Relaxed surfaces of AsSbIn2 (P212121)

Miller indices refer to the conventional cell with roughly a = 7.8 Å, b = 7.6 Å, c = 8.9 Å. A slab's termination, or an adsorbate's site, needn't be the most stable one. Unless it was free, the lattice is the bulk crystal's, which may come from another functional.

A (001) slab (8 As, 16 In and 8 Sb atoms), relaxed in r2SCAN+rVV10:
32
Lattice="7.6163 0 0 0 7.7589 0 0 0 29.9171" pbc="T T F"
Sb 6.115 0.6 6.924
As 2.339 3.312 7.028
In 1.11 1.148 7.742
In 4.779 2.877 7.86
In 1.245 4.419 9.159
As 6.159 4.541 9.349
Sb 2.371 6.983 9.325
In 5.237 7.038 9.261
As 5.264 0.657 11.587
In 6.221 3.119 11.647
Sb 1.438 3.136 11.694
In 2.597 0.578 11.814
In 6.393 7.199 13.626
Sb 5.244 4.647 13.786
In 2.411 4.688 13.818
As 1.444 7.132 13.836
In 1.397 0.809 16.1
Sb 6.18 0.767 16.131
As 2.365 3.253 16.081
In 5.032 3.319 16.291
In 1.211 4.457 18.104
Sb 2.37 7.016 18.223
As 6.16 4.536 18.33
In 5.203 6.999 18.27
As 5.265 0.662 20.568
Sb 1.437 3.103 20.593
In 6.187 3.159 20.656
In 2.563 0.54 20.758
In 6.646 6.757 22.058
In 2.698 5.027 22.175
As 1.469 7.191 22.89
Sb 5.31 4.479 22.993

A (001) slab (8 As, 16 In and 8 Sb atoms), relaxed in r2SCAN+rVV10:
32
Lattice="7.6163 0 0 0 7.7589 0 0 0 30.321" pbc="T T F"
Sb 2.341 7.351 6.974
As 6.163 4.309 7.099
In 0.981 5.07 7.72
In 4.891 6.451 7.746
In 6.242 3.091 9.48
In 2.63 0.564 9.649
As 5.314 0.592 9.589
Sb 1.466 3.149 9.732
Sb 5.277 4.587 11.678
As 1.494 7.165 11.741
In 6.426 7.156 11.652
In 2.44 4.703 11.858
In 1.473 0.828 14.018
As 2.443 3.27 14.111
Sb 6.26 0.708 14.157
In 5.117 3.265 14.18
In 1.308 4.494 16.141
As 6.251 4.489 16.21
Sb 2.451 7.05 16.164
In 5.281 6.931 16.303
In 6.248 3.056 18.463
As 5.302 0.594 18.58
Sb 1.469 3.172 18.643
In 2.618 0.603 18.669
Sb 5.274 4.61 20.589
As 1.506 7.167 20.732
In 6.438 7.195 20.672
In 2.434 4.668 20.841
In 1.083 1.308 22.575
In 4.789 2.689 22.601
As 2.355 3.45 23.222
Sb 6.149 0.408 23.347

A (010) slab (8 As, 16 In and 8 Sb atoms), relaxed in r2SCAN+rVV10:
32
Lattice="7.7589 0 0 0 8.9203 0 0 0 27.1309" pbc="T T F"
Sb 3.06 1.327 7
As 7.079 3.304 7.236
In 4.183 7.915 7.934
In 0.541 5.374 8.119
Sb 6.983 7.857 8.227
As 3.176 5.535 8.333
In 4.708 3.192 8.376
In 0.692 1.454 8.531
In 3.271 5.683 11.02
In 6.947 7.82 11.092
As 0.65 1.129 11.21
Sb 4.597 3.204 11.217
Sb 0.676 5.627 12.071
As 4.502 7.751 12.093
In 3.067 1.096 12.226
In 7.139 3.109 12.37
In 4.499 7.57 14.761
In 0.813 5.556 14.904
As 7.136 3.291 15.038
Sb 3.204 1.167 15.06
As 3.23 5.589 15.92
Sb 7.042 7.665 15.913
In 4.691 3.36 16.039
In 0.608 1.223 16.111
In 3.187 5.914 18.6
As 0.703 1.075 18.797
In 6.93 7.652 18.755
Sb 4.655 3.397 18.904
In 3.338 0.913 19.012
In 7.455 3.455 19.197
As 4.56 7.764 19.895
Sb 0.819 5.787 20.131

A (102) slab (12 As, 24 In and 12 Sb atoms), relaxed in r2SCAN+rVV10:
48
Lattice="7.6163 0 0 0 17.899 0 0 0 23.732" pbc="T T F"
Sb 5.378 6.733 7.016
Sb 6.023 2.211 7.073
As 5.348 11.169 7.119
As 6.03 15.603 7.177
In 0.88 15.842 7.836
In 0.983 2.407 7.976
In 2.797 6.987 7.968
In 2.968 11.057 8.015
Sb 2.513 0.089 8.417
In 6.17 9.034 8.46
In 6.067 13.286 8.548
As 1.375 9.064 8.609
In 5.451 17.766 8.572
In 5.181 4.397 8.681
As 2.433 4.46 8.712
Sb 1.34 13.216 8.741
In 1.251 4.542 11.082
As 6.184 4.487 11.126
Sb 5.229 13.566 11.22
Sb 6.166 8.948 11.309
In 1.371 9.123 11.324
In 2.39 13.545 11.341
In 2.596 17.779 11.279
As 5.267 17.85 11.256
In 6.199 2.131 12.391
In 5.18 6.553 12.408
Sb 2.358 6.728 12.423
Sb 1.421 2.11 12.512
As 1.459 15.725 12.476
In 6.404 15.796 12.453
In 5.059 11.134 12.65
As 2.376 11.189 12.606
Sb 5.149 2.46 14.991
As 6.241 11.216 15.02
As 5.183 6.612 15.123
In 1.373 11.28 15.051
In 2.259 2.39 15.184
In 1.643 15.809 15.16
In 2.362 6.643 15.272
Sb 6.322 15.587 15.315
In 6.776 4.619 15.717
In 6.605 8.69 15.764
In 4.791 13.269 15.756
In 4.688 17.734 15.896
As 2.221 0.073 16.555
As 1.54 4.508 16.613
Sb 1.57 8.943 16.716
Sb 2.215 13.465 16.659

A (101) slab (8 As, 16 In and 8 Sb atoms), relaxed in r2SCAN+rVV10 with the first 12 atoms held:
32
Lattice="7.6163 0 0 0 11.8225 0 0 0 24.9471" pbc="T T F"
In 6.221 7.888 10.461
Sb 1.438 7.895 10.566
Sb 6.178 2.942 11.667
In 1.396 3.045 11.689
In 5.204 0.321 11.901
Sb 2.37 0.423 11.923
Sb 5.246 7.293 13.024
In 2.413 7.3 13.129
As 2.359 4.651 13.534
In 5.029 4.538 13.661
As 5.258 11.375 14.469
In 2.587 11.234 14.563
Sb 5.398 2.286 6.915
As 2.366 11.332 7.51
In 2.746 2.091 7.847
In 4.896 11.647 8.187
As 5.377 6.425 8.419
In 6.222 3.984 9.008
As 1.414 3.918 9.122
In 2.981 6.008 9.21
In 1.368 10.671 9.823
As 6.29 10.542 10.075
As 1.433 8.881 14.954
In 6.355 9.002 14.964
In 6.623 1.276 15.836
In 1.429 3.807 15.858
As 6.286 3.911 15.919
Sb 1.625 1.066 16.685
In 4.931 5.791 17.187
In 1.086 7.447 17.163
Sb 6.082 8.278 17.715
Sb 2.381 5.225 18.153
